Relaxed point defects in Y2S3Ge3Br3 (P-31m)

Each is one defect in a periodic cell, named by the atoms that it adds and removes. Nearby atoms may have rearranged, and its site needn't be the most stable one. Unless it was free, the lattice is the bulk crystal's, which may come from another functional.

Y in place of one Br atom (Br17Ge18S18Y13, charge +2), loosely relaxed in r2SCAN+rVV10:
66
Lattice="10.5478 6.0898 0 0 12.1795 0 0 0 14.3581" pbc="T T T"
Y 5.448 12.192 0.573
Br 4.881 2.975 1.324
Br 4.888 9.229 1.308
Br 7.653 6.083 1.508
Br 1.165 2.105 1.634
Br 1.153 6.078 1.645
Br 1.144 10.057 1.623
Br 8.224 10.208 1.596
Br 8.199 14.1 1.596
Y 0.018 4.08 3.242
Y 0.011 8.072 3.235
Y 6.964 8.192 3.233
Y 6.973 16.153 3.229
Y 3.331 10.289 3.351
Y 3.345 14.065 3.372
S 5.768 6.076 4.511
S 9.319 8.097 4.537
S 9.324 16.239 4.542
S 2.351 4.071 4.636
S 2.347 8.112 4.626
S 5.785 10.22 4.585
S 9.314 12.168 4.602
S 5.794 14.127 4.595
S 1.99 12.175 4.668
Ge 5.762 6.075 6.771
Ge 9.301 8.102 6.788
Ge 5.815 10.149 6.828
Ge 9.363 12.153 6.837
Ge 5.818 14.193 6.837
Ge 9.313 16.211 6.795
Ge 2.273 4.021 6.878
Ge 2.284 8.114 6.869
Ge 2.262 12.16 6.887
Ge 8.118 6.073 7.484
Ge 1.103 2.012 7.622
Ge 4.636 4.031 7.566
Ge 1.137 6.076 7.626
Ge 4.645 8.141 7.556
Ge 1.117 10.135 7.627
Ge 8.178 10.139 7.555
Ge 4.62 12.177 7.558
Ge 8.182 14.189 7.553
S 8.332 6.106 9.724
S 4.701 4.126 9.812
S 4.706 8.09 9.805
S 8.228 10.208 9.79
S 4.685 12.195 9.799
S 8.234 14.194 9.79
S 1.153 1.987 9.872
S 1.25 6.108 9.863
S 1.146 10.234 9.874
Y 3.54 2.088 11.127
Y 7.123 4.123 11.096
Y 7.128 8.091 11.092
Y 3.539 10.119 11.122
Y 0.021 4.083 11.217
Y 0.022 8.129 11.22
Br 6.02 10.288 12.617
Br 6.015 14.112 12.624
Br 5.936 6.11 12.684
Br 2.326 3.893 12.842
Br 9.303 8.235 12.818
Br 2.335 8.305 12.834
Br 9.304 16.156 12.82
Br 9.544 12.194 12.864
Br 3.012 12.19 13.235

Y in place of one Br atom (Br17Ge18S18Y13, charge +4), loosely relaxed in r2SCAN+rVV10:
66
Lattice="10.5478 6.0898 0 0 12.1795 0 0 0 14.3581" pbc="T T T"
Br 4.738 3.673 1.527
Br 4.729 8.48 1.524
Br 8.129 14.156 1.548
Br 0.999 6.076 1.632
Br 7.899 6.08 1.594
Br 8.126 10.19 1.555
Br 1.215 2.167 1.674
Br 1.208 9.992 1.669
Y 6.898 4.102 3.276
Y 6.891 8.058 3.273
Y 10.507 10.176 3.287
Y 10.505 14.157 3.284
Y 3.351 2.247 3.444
Y 3.344 9.911 3.44
S 9.316 8.058 4.508
S 2.279 12.169 4.477
S 9.321 16.273 4.514
S 5.648 6.077 4.596
S 5.786 10.178 4.574
S 9.217 12.167 4.601
S 5.796 14.157 4.573
S 2.281 4.284 4.669
S 2.276 7.871 4.664
Ge 2.339 12.166 6.729
Ge 9.309 8.126 6.753
Ge 5.819 10.14 6.823
Ge 9.343 12.169 6.841
Ge 5.821 14.191 6.822
Ge 9.314 16.216 6.759
Ge 2.304 4.061 6.919
Ge 5.794 6.072 6.855
Ge 2.303 8.094 6.914
Ge 1.127 2.003 7.481
Ge 8.162 6.089 7.497
Ge 1.131 10.167 7.485
Ge 4.655 12.174 7.545
Ge 4.672 4.026 7.623
Ge 4.671 8.136 7.611
Ge 8.173 10.148 7.552
Ge 8.174 14.207 7.55
Ge 1.115 6.087 7.652
S 1.141 1.867 9.734
S 8.334 6.108 9.745
S 1.137 10.353 9.734
S 8.191 10.203 9.795
S 4.797 12.196 9.78
S 8.199 14.197 9.794
S 4.668 4.12 9.862
S 1.222 6.107 9.878
S 4.663 8.099 9.851
Y 0.058 3.929 11.032
Y 0.06 8.286 11.033
Y 7.099 4.139 11.092
Y 7.092 8.074 11.084
Y 3.468 10.218 11.074
Y 3.471 14.175 11.078
Br 2.283 3.881 12.731
Br 6.007 6.106 12.737
Br 2.285 8.33 12.729
Br 9.271 8.336 12.818
Br 5.863 10.166 12.839
Br 5.888 14.196 12.822
Br 9.284 16.07 12.818
Br 2.615 12.196 12.865
Br 9.761 12.198 12.859
Y 7.35 12.172 14.071

Y in place of one Br atom (Br17Ge18S18Y13, charge +3, atomic moments summing to 0.5 μB), loosely relaxed in r2SCAN+rVV10:
66
Lattice="10.5478 6.0898 0 0 12.1795 0 0 0 14.3581" pbc="T T T"
Y 5.672 12.209 0.491
Br 4.819 2.883 1.347
Br 4.836 9.347 1.333
Br 7.692 6.074 1.504
Br 1.117 6.078 1.609
Br 8.151 10.271 1.554
Br 8.107 14.017 1.562
Br 1.166 2.079 1.681
Br 1.153 10.07 1.683
Y 6.941 8.186 3.196
Y 10.5 10.19 3.197
Y 10.488 14.136 3.197
Y 6.933 16.151 3.202
Y 3.275 2.002 3.499
Y 3.268 10.146 3.497
S 5.748 6.078 4.491
S 9.289 8.112 4.508
S 9.285 16.216 4.512
S 2.3 4.179 4.622
S 2.288 7.973 4.621
S 5.75 10.203 4.592
S 9.27 12.159 4.59
S 5.76 14.109 4.587
S 2.001 12.163 4.662
Ge 5.775 6.065 6.756
Ge 9.301 8.104 6.765
Ge 5.828 10.144 6.844
Ge 9.364 12.155 6.826
Ge 5.827 14.179 6.839
Ge 9.312 16.205 6.77
Ge 2.283 4.044 6.879
Ge 2.292 8.11 6.878
Ge 2.286 12.167 6.902
Ge 8.13 6.071 7.467
Ge 1.106 2.023 7.597
Ge 4.652 4.025 7.567
Ge 1.132 6.088 7.637
Ge 4.662 8.128 7.565
Ge 1.117 10.144 7.608
Ge 8.194 10.136 7.557
Ge 4.638 12.17 7.587
Ge 8.193 14.191 7.551
S 8.351 6.112 9.702
S 1.182 1.997 9.842
S 4.708 4.143 9.808
S 4.706 8.08 9.808
S 8.23 10.219 9.787
S 4.703 12.198 9.825
S 8.235 14.193 9.783
S 1.271 6.114 9.861
S 1.172 10.236 9.851
Y 3.559 2.111 11.133
Y 7.141 4.136 11.097
Y 7.145 8.088 11.097
Y 3.555 10.11 11.137
Y 0.032 4.08 11.211
Y 0.029 8.141 11.213
Br 6.078 10.31 12.62
Br 6.067 14.109 12.625
Br 5.943 6.114 12.69
Br 2.337 3.902 12.848
Br 9.326 8.232 12.814
Br 9.319 16.161 12.822
Br 2.333 8.321 12.852
Br 9.548 12.197 12.856
Br 3.14 12.198 13.335

Ge in place of one Y atom (Br18Ge19S18Y11, charge +1), relaxed in r2SCAN+rVV10:
66
Lattice="10.5478 6.0898 0 0 12.1795 0 0 0 14.3581" pbc="T T T"
Br 4.868 8.336 1.53
Br 1.27 9.852 1.535
Br 4.375 12.211 1.528
Br 4.708 3.955 1.592
Br 8.108 6.104 1.581
Br 8.262 14.246 1.594
Br 1.002 2.31 1.832
Br 1.002 5.773 1.827
Br 8.551 10.133 1.827
Y 7.036 16.227 3.14
Y 3.453 2.036 3.189
Y 0.01 8.03 3.181
Y 7.079 8.159 3.175
Y 3.508 10.131 3.219
Ge 0.007 4.037 3.53
S 2.179 4.156 4.55
S 9.549 8.195 4.545
S 9.363 11.956 4.544
S 9.387 16.144 4.549
S 5.95 6.122 4.553
S 2.372 8.036 4.567
S 5.888 10.193 4.566
S 2.275 12.168 4.568
S 5.791 14.229 4.555
Ge 2.282 4.031 6.819
Ge 5.849 6.074 6.787
Ge 2.352 8.115 6.803
Ge 9.378 8.139 6.812
Ge 5.855 10.137 6.803
Ge 9.413 12.122 6.808
Ge 2.344 12.157 6.804
Ge 5.852 14.181 6.79
Ge 9.384 16.217 6.786
Ge 4.683 4.029 7.51
Ge 8.184 6.076 7.514
Ge 4.701 8.122 7.549
Ge 8.215 14.206 7.511
Ge 1.166 2.004 7.587
Ge 1.186 6.098 7.587
Ge 1.181 10.132 7.553
Ge 8.198 10.141 7.587
Ge 4.675 12.167 7.556
S 4.645 4.138 9.741
S 8.305 6.119 9.746
S 8.191 14.141 9.745
S 1.144 1.994 9.811
S 1.24 6.091 9.809
S 4.668 8.077 9.777
S 1.146 10.211 9.78
S 8.181 10.218 9.809
S 4.765 12.197 9.782
Y 7.045 4.07 11.097
Y 3.525 10.164 11.146
Y 3.53 2.049 11.151
Y 0.003 4.069 11.197
Y 0.007 8.13 11.155
Y 7.04 8.121 11.152
Br 5.979 6.076 12.73
Br 2.315 8.204 12.735
Br 5.824 10.085 12.738
Br 2.434 12.193 12.732
Br 5.83 14.33 12.73
Br 9.309 16.159 12.736
Br 2.294 3.945 12.798
Br 9.298 8.242 12.801
Br 9.527 12.205 12.804

Ge in place of one S atom (Br18Ge19S17Y12, charge +2), loosely relaxed in r2SCAN+rVV10:
66
Lattice="10.5478 6.0898 0 0 12.1795 0 0 0 14.3581" pbc="T T T"
Br 4.927 4.135 1.476
Br 4.898 8.071 1.493
Br 1.171 6.091 1.598
Br 8.344 10.021 1.606
Br 8.351 14.337 1.614
Br 1.288 2.08 1.683
Br 8.433 6.088 1.694
Br 1.289 10.104 1.709
Br 4.469 12.172 1.759
Y 3.721 2.326 3.046
Y 3.713 9.864 3.108
Y 0.055 4.13 3.214
Y 0.063 8.05 3.225
Y 7.143 8.078 3.204
Y 7.152 16.278 3.212
Ge 0.424 12.185 3.928
S 5.96 10.121 4.528
S 5.941 14.236 4.527
S 2.367 3.986 4.627
S 5.942 6.087 4.591
S 2.387 8.113 4.628
S 9.337 12.177 4.583
S 9.517 8.024 4.656
S 9.525 16.333 4.668
Ge 2.099 12.154 6.322
Ge 5.851 6.083 6.849
Ge 5.787 10.13 6.786
Ge 9.36 12.134 6.839
Ge 5.766 14.193 6.783
Ge 2.324 4.026 6.889
Ge 2.296 8.129 6.891
Ge 9.379 8.091 6.961
Ge 9.342 16.183 6.97
Ge 4.462 12.167 7.308
Ge 1.217 1.957 7.59
Ge 4.681 4.058 7.588
Ge 1.141 6.078 7.597
Ge 4.66 8.114 7.586
Ge 8.143 10.136 7.564
Ge 1.168 10.201 7.597
Ge 8.126 14.141 7.56
Ge 8.163 6.067 7.653
S 4.56 12.189 9.554
S 1.151 1.928 9.817
S 4.691 4.145 9.811
S 1.285 6.099 9.816
S 4.705 8.071 9.812
S 8.193 10.229 9.788
S 1.158 10.26 9.822
S 8.198 14.199 9.785
S 8.312 6.112 9.867
Y 3.546 10.179 11.131
Y 3.545 14.198 11.127
Y 0.036 4.06 11.161
Y 0.032 8.137 11.165
Y 7.065 8.157 11.2
Y 7.054 16.25 11.204
Br 5.839 10.138 12.746
Br 5.84 14.25 12.738
Br 2.325 3.942 12.773
Br 6.033 6.114 12.82
Br 9.363 8.236 12.795
Br 2.315 8.266 12.781
Br 2.546 12.192 12.802
Br 9.521 12.185 12.761
Br 9.352 16.141 12.797

Ge in place of one S atom (Br18Ge19S17Y12, charge -2), loosely relaxed in r2SCAN+rVV10:
66
Lattice="10.5478 6.0898 0 0 12.1795 0 0 0 14.3581" pbc="T T T"
Br 1.199 2.13 1.626
Br 0.943 6.041 1.612
Br 4.758 8.056 1.569
Br 1.13 9.887 1.616
Br 8.209 9.975 1.633
Br 8.205 14.233 1.621
Br 4.547 3.688 1.713
Br 8.056 5.969 1.674
Br 4.474 12.011 1.732
Y 3.438 9.854 3.242
Y 6.845 16.1 3.215
Y 7.008 8.026 3.251
Y 10.515 10.101 3.253
Y 10.467 14.11 3.329
Y 3.342 13.898 3.5
Ge 1.472 11.835 4.291
S 2.282 4.001 4.642
S 5.744 6.019 4.602
S 2.31 7.763 4.613
S 9.313 8.092 4.644
S 5.763 10.017 4.634
S 9.208 12.065 4.628
S 5.815 14.037 4.657
S 9.014 15.889 4.732
Ge 1.44 10.674 6.347
Ge 2.645 12.789 6.376
Ge 5.956 6.29 6.821
Ge 9.462 12.368 6.839
Ge 2.41 4.329 6.863
Ge 9.5 8.327 6.874
Ge 2.349 8.47 6.872
Ge 5.922 10.334 6.861
Ge 6.021 14.402 6.859
Ge 9.614 16.462 6.881
Ge 4.794 4.246 7.545
Ge 8.311 6.282 7.544
Ge 1.331 2.269 7.606
Ge 1.254 6.373 7.565
Ge 4.74 8.319 7.579
Ge 8.289 10.338 7.586
Ge 4.756 12.414 7.555
Ge 8.379 14.466 7.603
S 1.357 9.709 9.489
S 1.118 1.952 9.819
S 4.679 4.053 9.788
S 1.184 6.027 9.783
S 8.21 6.095 9.785
S 4.698 7.98 9.796
S 8.17 10.189 9.821
S 4.686 12.141 9.784
S 8.18 14.122 9.822
Y 3.391 10.059 11.037
Y 0.075 8.155 11.106
Y 3.503 14.165 11.139
Y 7.051 16.213 11.138
Y 0.001 4.057 11.171
Y 7.013 8.124 11.176
Br 5.726 10.023 12.744
Br 2.437 12.133 12.724
Br 2.295 3.927 12.782
Br 6.008 6.058 12.792
Br 2.296 8.189 12.833
Br 9.307 8.224 12.795
Br 9.522 12.183 12.767
Br 5.788 14.316 12.775
Br 9.337 16.155 12.751

Ge in place of one S atom (Br18Ge19S17Y12, charge -4), loosely relaxed in r2SCAN+rVV10:
66
Lattice="10.5478 6.0898 0 0 12.1795 0 0 0 14.3581" pbc="T T T"
Br 1.223 2.168 1.61
Br 8.088 5.956 1.615
Br 1.035 6.084 1.625
Br 4.807 8.095 1.587
Br 8.315 9.963 1.601
Br 8.24 14.224 1.624
Br 4.651 3.706 1.691
Br 1.25 10.033 1.71
Br 4.427 12.041 1.741
Y 7.078 8.016 3.223
Y 0.039 4.07 3.289
Y 10.524 14.185 3.308
Y 6.934 16.114 3.256
Y 3.556 9.867 3.361
Y 3.347 13.943 3.514
S 2.391 4.083 4.61
S 5.815 6.029 4.573
S 6.007 10.001 4.607
S 9.295 12.136 4.63
S 5.859 14.071 4.619
S 9.264 16.163 4.606
S 2.237 7.982 4.678
S 9.287 8.247 4.709
Ge 1.078 12.622 4.842
Ge 3.186 11.557 5.613
Ge 5.744 6.218 6.828
Ge 2.214 4.082 6.879
Ge 2.249 8.935 6.906
Ge 6.12 10.217 6.871
Ge 9.677 12.303 6.872
Ge 5.977 14.317 6.858
Ge 9.586 16.405 6.874
Ge 9.317 8.203 6.988
Ge 1.227 11.533 7.175
Ge 4.796 12.213 7.337
Ge 1.15 1.854 7.378
Ge 4.628 4.113 7.502
Ge 8.097 6.139 7.516
Ge 4.663 8.352 7.508
Ge 8.369 14.331 7.546
Ge 1.518 6.422 7.572
Ge 8.408 10.328 7.631
S 4.425 12.077 9.577
S 1.125 2.075 9.738
S 1.261 9.763 9.68
S 4.663 4.05 9.767
S 1.016 6.02 9.794
S 8.214 6.06 9.784
S 4.686 7.989 9.757
S 8.169 14.145 9.798
S 8.117 10.225 9.866
Y 3.442 14.136 11.02
Y 6.997 8.096 11.109
Y 3.385 10.017 11.057
Y 10.534 10.107 11.147
Y 7.012 16.192 11.1
Y 0.025 8.1 11.166
Br 5.743 9.998 12.736
Br 2.485 12.125 12.729
Br 5.745 14.255 12.699
Br 2.282 3.856 12.771
Br 5.963 6.046 12.762
Br 9.265 8.159 12.777
Br 9.495 12.121 12.831
Br 9.254 16.112 12.795
Br 2.285 8.155 12.879

Ge in place of one S atom (Br18Ge19S17Y12, charge +1, atomic moments summing to 0.5 μB), loosely relaxed in r2SCAN+rVV10:
66
Lattice="10.5478 6.0898 0 0 12.1795 0 0 0 14.3581" pbc="T T T"
Br 4.855 4.081 1.504
Br 1.298 2.165 1.614
Br 1.118 6.072 1.584
Br 8.233 6.106 1.635
Br 4.754 8.23 1.581
Br 8.306 10.036 1.596
Br 8.325 14.33 1.614
Br 1.316 10.012 1.655
Br 4.489 12.186 1.721
Y 3.657 2.262 3.095
Y 0.026 4.104 3.211
Y 0.061 8.046 3.21
Y 7.036 8.116 3.184
Y 7.098 16.268 3.21
Y 3.604 10.049 3.282
Ge 0.365 12.167 4.158
S 2.351 4.015 4.62
S 5.897 6.089 4.587
S 2.368 8.1 4.636
S 9.417 8.064 4.637
S 5.955 10.167 4.577
S 9.344 12.174 4.59
S 5.905 14.227 4.553
S 9.46 16.281 4.659
Ge 2.201 12.07 6.208
Ge 5.89 6.101 6.842
Ge 5.824 10.177 6.837
Ge 9.393 12.15 6.846
Ge 5.839 14.187 6.822
Ge 2.374 3.993 6.88
Ge 2.331 8.093 6.893
Ge 9.423 8.121 6.937
Ge 9.408 16.21 6.964
Ge 4.507 12.199 7.418
Ge 1.278 1.896 7.5
Ge 1.242 10.189 7.547
Ge 4.738 4.062 7.567
Ge 1.183 6.039 7.58
Ge 8.216 6.096 7.615
Ge 4.702 8.136 7.57
Ge 8.183 10.145 7.571
Ge 8.191 14.179 7.567
S 4.681 12.174 9.681
S 1.192 1.937 9.752
S 4.703 4.126 9.799
S 1.285 6.088 9.805
S 8.294 6.105 9.84
S 4.704 8.077 9.803
S 1.176 10.25 9.784
S 8.204 10.217 9.802
S 8.197 14.166 9.801
Y 0.057 4.032 11.128
Y 0.045 8.13 11.142
Y 3.545 10.179 11.131
Y 3.553 14.184 11.111
Y 7.057 8.146 11.184
Y 7.056 16.242 11.182
Br 2.326 3.924 12.762
Br 6.031 6.106 12.811
Br 9.359 8.232 12.774
Br 2.314 8.256 12.774
Br 5.83 10.096 12.768
Br 2.531 12.19 12.792
Br 9.557 12.167 12.752
Br 5.837 14.272 12.751
Br 9.352 16.124 12.778

Ge in place of one S atom (Br18Ge19S17Y12, charge -1, atomic moments summing to 0.5 μB), loosely relaxed in r2SCAN+rVV10:
66
Lattice="10.5478 6.0898 0 0 12.1795 0 0 0 14.3581" pbc="T T T"
Br 4.827 8.006 1.523
Br 1.155 9.826 1.525
Br 0.948 6.011 1.595
Br 8.042 5.982 1.649
Br 8.168 14.226 1.605
Br 1.177 2.07 1.664
Br 4.515 3.703 1.689
Br 8.206 9.978 1.655
Br 4.449 12.04 1.717
Y 3.464 9.789 3.088
Y 10.518 10.09 3.245
Y 6.822 16.116 3.175
Y 7.044 8.021 3.275
Y 10.445 14.101 3.265
Y 3.352 13.937 3.487
Ge 1.6 11.761 4.418
S 2.294 3.998 4.645
S 5.738 6.027 4.594
S 2.3 7.824 4.561
S 9.408 7.986 4.634
S 5.734 10.043 4.6
S 9.206 12.07 4.61
S 5.808 14.039 4.647
S 9.077 16.01 4.623
Ge 1.321 10.694 6.644
Ge 2.595 12.739 6.578
Ge 5.898 6.288 6.816
Ge 2.34 8.467 6.82
Ge 5.896 10.326 6.83
Ge 9.446 12.368 6.821
Ge 6.001 14.412 6.848
Ge 9.458 16.488 6.813
Ge 2.397 4.338 6.862
Ge 9.469 8.321 6.857
Ge 1.275 2.311 7.642
Ge 4.77 4.24 7.561
Ge 8.24 6.313 7.564
Ge 1.229 6.388 7.565
Ge 4.71 8.327 7.575
Ge 8.267 10.339 7.561
Ge 4.792 12.412 7.59
Ge 8.358 14.446 7.603
S 1.375 9.739 9.554
S 1.121 1.962 9.84
S 4.686 4.068 9.795
S 1.203 6.041 9.772
S 8.262 6.086 9.792
S 4.709 7.996 9.783
S 8.188 10.171 9.79
S 4.733 12.151 9.804
S 8.206 14.131 9.809
Y 0.106 8.16 11.134
Y 3.42 10.062 11.079
Y 7.068 16.212 11.145
Y 0.005 4.076 11.186
Y 7.029 8.121 11.174
Y 3.517 14.175 11.159
Br 2.459 12.141 12.747
Br 2.305 3.95 12.783
Br 6.011 6.061 12.774
Br 2.351 8.135 12.821
Br 9.326 8.22 12.787
Br 5.767 10.017 12.757
Br 9.499 12.191 12.762
Br 5.811 14.313 12.774
Br 9.344 16.147 12.765

Ge in place of one S atom (Br18Ge19S17Y12, charge -3, atomic moments summing to 0.5 μB), loosely relaxed in r2SCAN+rVV10:
66
Lattice="10.5478 6.0898 0 0 12.1795 0 0 0 14.3581" pbc="T T T"
Br 1.203 2.144 1.631
Br 8.101 5.961 1.607
Br 1.055 6.091 1.604
Br 4.833 8.092 1.584
Br 8.313 9.97 1.599
Br 8.26 14.25 1.599
Br 4.646 3.72 1.671
Br 1.276 10.054 1.715
Br 4.446 12.034 1.76
Y 7.106 8.012 3.224
Y 6.94 16.119 3.23
Y 0.032 4.105 3.266
Y 10.543 14.192 3.279
Y 3.574 9.84 3.355
Y 3.371 13.986 3.455
S 2.379 4.063 4.612
S 5.836 6.027 4.573
S 6.01 9.995 4.612
S 9.273 12.162 4.608
S 5.862 14.069 4.604
S 9.282 16.178 4.582
S 2.248 7.951 4.664
S 9.333 8.266 4.715
Ge 1.035 12.529 4.824
Ge 3.153 11.582 5.632
Ge 5.723 6.194 6.824
Ge 9.606 12.332 6.846
Ge 5.992 14.321 6.84
Ge 9.586 16.487 6.828
Ge 2.211 4.033 6.876
Ge 2.214 8.804 6.935
Ge 6.081 10.187 6.873
Ge 9.292 8.241 6.992
Ge 1.28 11.459 7.316
Ge 4.815 12.21 7.341
Ge 1.102 1.827 7.46
Ge 4.617 4.089 7.509
Ge 8.073 6.176 7.519
Ge 4.642 8.315 7.531
Ge 8.392 14.399 7.546
Ge 1.428 6.356 7.559
Ge 8.361 10.349 7.641
S 1.316 9.691 9.634
S 4.373 12.095 9.56
S 1.114 2.084 9.772
S 4.664 4.061 9.767
S 1.025 6.019 9.786
S 8.244 6.068 9.776
S 4.699 7.974 9.773
S 8.179 14.163 9.78
S 8.107 10.246 9.873
Y 3.453 14.155 11.046
Y 7.012 8.094 11.12
Y 3.409 10.011 11.076
Y 7.02 16.209 11.102
Y 0.03 8.106 11.172
Y 10.518 10.128 11.173
Br 5.753 10.002 12.736
Br 2.489 12.123 12.726
Br 5.77 14.253 12.688
Br 2.274 3.867 12.786
Br 5.968 6.048 12.764
Br 9.273 8.17 12.786
Br 9.485 12.15 12.83
Br 9.28 16.144 12.769
Br 2.282 8.162 12.889

Ge in place of one Br atom (Br17Ge19S18Y12, charge +1), relaxed in r2SCAN+rVV10:
66
Lattice="10.5478 6.0898 0 0 12.1795 0 0 0 14.3581" pbc="T T T"
Ge 4.858 12.417 1.026
Br 4.819 2.942 1.362
Br 4.797 8.621 1.445
Br 7.685 5.981 1.505
Br 8.262 10.005 1.549
Br 1.143 2.099 1.638
Br 1.111 6.082 1.61
Br 1.207 10.084 1.607
Br 8.334 14.279 1.564
Y 0.037 8.107 3.211
Y 6.981 8.108 3.201
Y 10.492 10.181 3.197
Y 6.995 16.087 3.241
Y 3.443 10.216 3.266
Y 3.257 1.904 3.445
S 5.797 6.023 4.53
S 9.359 8.091 4.548
S 2.317 4.145 4.59
S 2.384 8.093 4.593
S 5.838 10.191 4.57
S 9.28 12.203 4.556
S 5.738 14.092 4.601
S 9.337 16.231 4.557
S 2.05 12.065 4.661
Ge 2.294 4.055 6.837
Ge 5.796 6.078 6.777
Ge 2.319 8.15 6.835
Ge 9.326 8.12 6.788
Ge 5.847 10.159 6.817
Ge 9.379 12.184 6.791
Ge 5.841 14.199 6.845
Ge 9.349 16.246 6.806
Ge 2.307 12.178 6.887
Ge 8.144 6.1 7.506
Ge 8.209 10.164 7.544
Ge 8.215 14.222 7.539
Ge 1.131 2.041 7.595
Ge 4.655 4.047 7.557
Ge 1.156 6.115 7.578
Ge 4.674 8.149 7.554
Ge 1.151 10.161 7.63
Ge 4.659 12.184 7.584
S 8.353 6.147 9.73
S 1.205 2.022 9.836
S 4.684 4.182 9.788
S 1.237 6.122 9.811
S 4.686 8.106 9.793
S 8.214 10.241 9.776
S 4.687 12.199 9.82
S 8.224 14.195 9.769
S 1.184 10.223 9.867
Y 7.111 4.142 11.076
Y 7.093 8.13 11.107
Y 3.593 2.118 11.167
Y 0.019 4.088 11.178
Y 0.012 8.14 11.192
Y 3.575 10.143 11.203
Br 6 14.274 12.562
Br 5.94 6.118 12.677
Br 5.938 10.108 12.682
Br 2.31 3.957 12.816
Br 9.351 8.203 12.755
Br 2.297 8.288 12.83
Br 9.532 12.196 12.809
Br 9.344 16.211 12.761
Br 2.971 12.258 13.22

Ge in place of one Br atom (Br17Ge19S18Y12, charge +3), loosely relaxed in r2SCAN+rVV10:
66
Lattice="10.5478 6.0898 0 0 12.1795 0 0 0 14.3581" pbc="T T T"
Br 4.804 9.101 1.402
Br 4.77 3.634 1.542
Br 7.79 6.168 1.495
Br 8.313 10.075 1.542
Br 1.121 6.066 1.622
Br 8.213 14.28 1.561
Br 1.35 2.06 1.718
Br 1.211 10.07 1.7
Y 7.039 4.089 3.192
Y 6.977 8.215 3.199
Y 10.528 10.146 3.195
Y 10.458 14.125 3.184
Y 3.428 2.294 3.539
Y 3.268 10.021 3.546
S 5.779 6.121 4.521
S 9.35 8.065 4.515
S 9.412 16.26 4.535
S 5.754 10.213 4.601
S 9.267 12.124 4.599
S 2.237 12.262 4.591
S 5.888 14.161 4.576
S 2.294 4.32 4.692
S 2.266 7.898 4.659
Ge 5.802 6.065 6.765
Ge 9.321 8.093 6.753
Ge 5.843 10.146 6.842
Ge 9.383 12.145 6.832
Ge 2.34 12.168 6.843
Ge 5.865 14.186 6.821
Ge 9.35 16.2 6.766
Ge 2.293 4.038 6.926
Ge 2.313 8.089 6.904
Ge 8.158 6.052 7.46
Ge 8.205 10.122 7.545
Ge 1.113 1.998 7.573
Ge 4.674 4.018 7.558
Ge 4.693 8.119 7.561
Ge 1.145 10.143 7.562
Ge 4.674 12.178 7.571
Ge 8.217 14.184 7.559
Ge 1.145 6.075 7.68
S 8.406 5.991 9.705
S 1.107 1.975 9.826
S 4.713 4.118 9.808
S 4.724 7.993 9.809
S 8.198 10.135 9.787
S 1.128 10.192 9.816
S 4.694 12.179 9.812
S 8.218 14.109 9.801
S 1.257 6.076 9.904
Y 3.481 2.087 11.049
Y 7.196 7.939 11.007
Y 3.5 10.047 10.999
Y 7.137 16.229 11.073
Y 0.009 8.096 11.238
Y 10.528 10.152 11.231
Br 6.035 10.325 12.577
Br 5.977 6.059 12.656
Br 2.28 3.812 12.836
Br 9.286 8.18 12.8
Br 2.348 8.31 12.808
Br 5.859 14.172 12.785
Br 9.301 16.143 12.803
Br 9.512 12.177 12.865
Br 2.88 12.101 13.087
Ge 5.216 11.995 14.241

Ge in place of one Br atom (Br17Ge19S18Y12, charge -3), loosely relaxed in r2SCAN+rVV10:
66
Lattice="10.5478 6.0898 0 0 12.1795 0 0 0 14.3581" pbc="T T T"
Br 1.325 2.574 1.416
Br 5.009 4.192 1.438
Br 4.911 7.896 1.525
Br 0.897 9.834 1.453
Br 8.348 10.088 1.61
Br 8.166 14.371 1.749
Br 1.049 6.196 1.771
Br 8.201 6.4 1.824
Ge 4.598 12.05 1.908
Y 3.309 9.718 2.809
Y 3.652 2.415 3.039
Y 7.135 4.341 3.302
Y 10.54 10.172 3.312
S 2.695 12.23 3.405
Y 10.396 14.199 3.418
Y 6.904 8.507 3.506
S 5.586 10.799 3.761
S 5.909 14.483 4.585
S 2.336 4.102 4.678
S 5.774 6.252 4.654
S 2.244 8.169 4.736
S 9.362 8.182 4.686
S 9.204 12.129 4.684
S 9.466 16.39 4.7
Ge 2.192 12.04 6.146
Ge 5.99 9.899 6.318
Ge 5.789 14.066 6.793
Ge 2.311 3.947 6.923
Ge 5.815 6.074 6.899
Ge 9.354 12.082 6.942
Ge 2.294 8.115 7.008
Ge 9.429 8.144 6.951
Ge 9.39 16.183 6.957
Ge 4.573 11.917 7.129
Ge 1.3 1.797 7.522
Ge 4.703 3.96 7.547
Ge 1.166 6.025 7.595
Ge 8.189 6.081 7.584
Ge 4.702 8.179 7.609
Ge 8.156 14.15 7.564
Ge 8.084 10.098 7.671
Ge 1.223 10.226 7.683
S 4.559 12.024 9.479
S 1.168 1.916 9.814
S 4.695 4.061 9.8
S 1.213 6.038 9.846
S 8.241 6.073 9.844
S 8.196 14.135 9.822
S 4.727 8.008 9.883
S 8.209 10.166 9.945
S 1.111 10.172 9.972
Y 3.574 14.063 10.985
Y 3.549 10.102 11.099
Y 7.042 16.201 11.149
Y 0.066 3.965 11.167
Y 0.021 8.06 11.187
Y 7.064 8.109 11.226
Br 2.441 3.883 12.657
Br 5.827 14.196 12.7
Br 6.072 6.026 12.836
Br 2.335 8.165 12.786
Br 9.375 8.162 12.841
Br 5.797 10.022 12.826
Br 2.645 12.145 12.824
Br 9.262 16.014 12.843
Br 9.625 12.094 12.87
